Relaxed crystal structures

V5Ge4 (Pnma), relaxed in r2SCAN:
{"group": "Pnma", "cell": {"a": 6.365, "b": 12.412, "c": 6.671}, "sites": [["V", "4c", 0.1436, 0.25, 0.0143], ["V", "8d", 0.0222, 0.0856, 0.6939], ["V", "8d", 0.17, 0.6282, 0.8562], ["Ge", "4c", 0.0171, 0.25, 0.3926], ["Ge", "4c", 0.3, 0.25, 0.672], ["Ge", "8d", 0.1921, 0.0447, 0.0451]]}

V5Ge4 (Pnma), relaxed in PBEsol:
{"group": "Pnma", "cell": {"a": 6.297, "b": 12.302, "c": 6.434}, "sites": [["V", "4c", 0.1573, 0.25, 0.0185], ["V", "8d", 0.0203, 0.0845, 0.6828], ["V", "8d", 0.1579, 0.6275, 0.845], ["Ge", "4c", 0.0334, 0.25, 0.3981], ["Ge", "4c", 0.3152, 0.25, 0.6725], ["Ge", "8d", 0.1921, 0.0416, 0.0403]]}

Sr5Pt4 (Pnma), relaxed in r2SCAN:
{"group": "Pnma", "cell": {"a": 7.931, "b": 15.611, "c": 8.101}, "sites": [["Sr", "4c", 0.1569, 0.25, 0.0095], ["Sr", "8d", 0.0252, 0.5996, 0.6828], ["Sr", "8d", 0.1803, 0.6203, 0.174], ["Pt", "4c", 0.0294, 0.25, 0.6074], ["Pt", "4c", 0.2691, 0.25, 0.3718], ["Pt", "8d", 0.1494, 0.0431, 0.9763]]}

Lu5Pt4 (Pnma), relaxed in r2SCAN:
{"group": "Pnma", "cell": {"a": 7.324, "b": 14.262, "c": 7.404}, "sites": [["Lu", "4c", 0.1866, 0.25, 0.0086], ["Lu", "8d", 0.0036, 0.0918, 0.3201], ["Lu", "8d", 0.1511, 0.623, 0.1664], ["Pt", "4c", 0.0519, 0.25, 0.6102], ["Pt", "4c", 0.3256, 0.25, 0.3548], ["Pt", "8d", 0.1876, 0.0402, 0.9648]]}

CrSi2 (P6222), relaxed in r2SCAN:
{"group": "P6_222", "cell": {"a": 4.365, "c": 6.314}, "sites": [["Cr", "3d", 0.5, 0, 0.5], ["Si", "6j", 0.1662, 0.3324, 0.5]]}
